Relaxed structures: Rb2ZrCl4Br2

In Rb2ZrCl4Br2, a fraction x of the Rb atoms was replaced by K. Every composition used one cell of 9 atoms with 2 of these sites, and the atoms and the lattice relaxed.

Rb2ZrCl4Br2 (I4/m), relaxed in PBEsol (VASP):
{"group": "I4/m", "cell": {"a": 7.228, "c": 10.566}, "sites": [["Br", "4e", 0, 0, 0.2493], ["Cl", "8h", 0.1967, 0.2766, 0], ["Rb", "4d", 0, 0.5, 0.25], ["Zr", "2a", 0, 0, 0]]}

KRbZrCl4Br2 (I-4), relaxed in PBEsol (VASP):
{"group": "I-4", "cell": {"a": 7.144, "c": 10.615}, "sites": [["Br", "4e", 0, 0, 0.2485], ["Cl", "8g", 0.1819, 0.291, 0.0055], ["K", "2c", 0, 0.5, 0.25], ["Rb", "2d", 0, 0.5, 0.75], ["Zr", "2a", 0, 0, 0]]}

KRbZrCl4Br2 (I-4), relaxed in r2SCAN (VASP):
{"group": "I-4", "cell": {"a": 7.191, "c": 10.754}, "sites": [["Br", "4e", 0, 0, 0.2469], ["Cl", "8g", 0.1828, 0.2901, 0.0054], ["K", "2c", 0, 0.5, 0.25], ["Rb", "2d", 0, 0.5, 0.75], ["Zr", "2a", 0, 0, 0]]}

K2ZrCl4Br2 (I4/m), relaxed in PBEsol (VASP):
{"group": "I4/m", "cell": {"a": 7.067, "c": 10.56}, "sites": [["Br", "4e", 0, 0, 0.2497], ["Cl", "8h", 0.1756, 0.2992, 0], ["K", "4d", 0, 0.5, 0.25], ["Zr", "2a", 0, 0, 0]]}

K2ZrCl4Br2 (I4/m), relaxed in r2SCAN (VASP):
{"group": "I4/m", "cell": {"a": 7.103, "c": 10.706}, "sites": [["Br", "4e", 0, 0, 0.2479], ["Cl", "8h", 0.1759, 0.2991, 0], ["K", "4d", 0, 0.5, 0.25], ["Zr", "2a", 0, 0, 0]]}
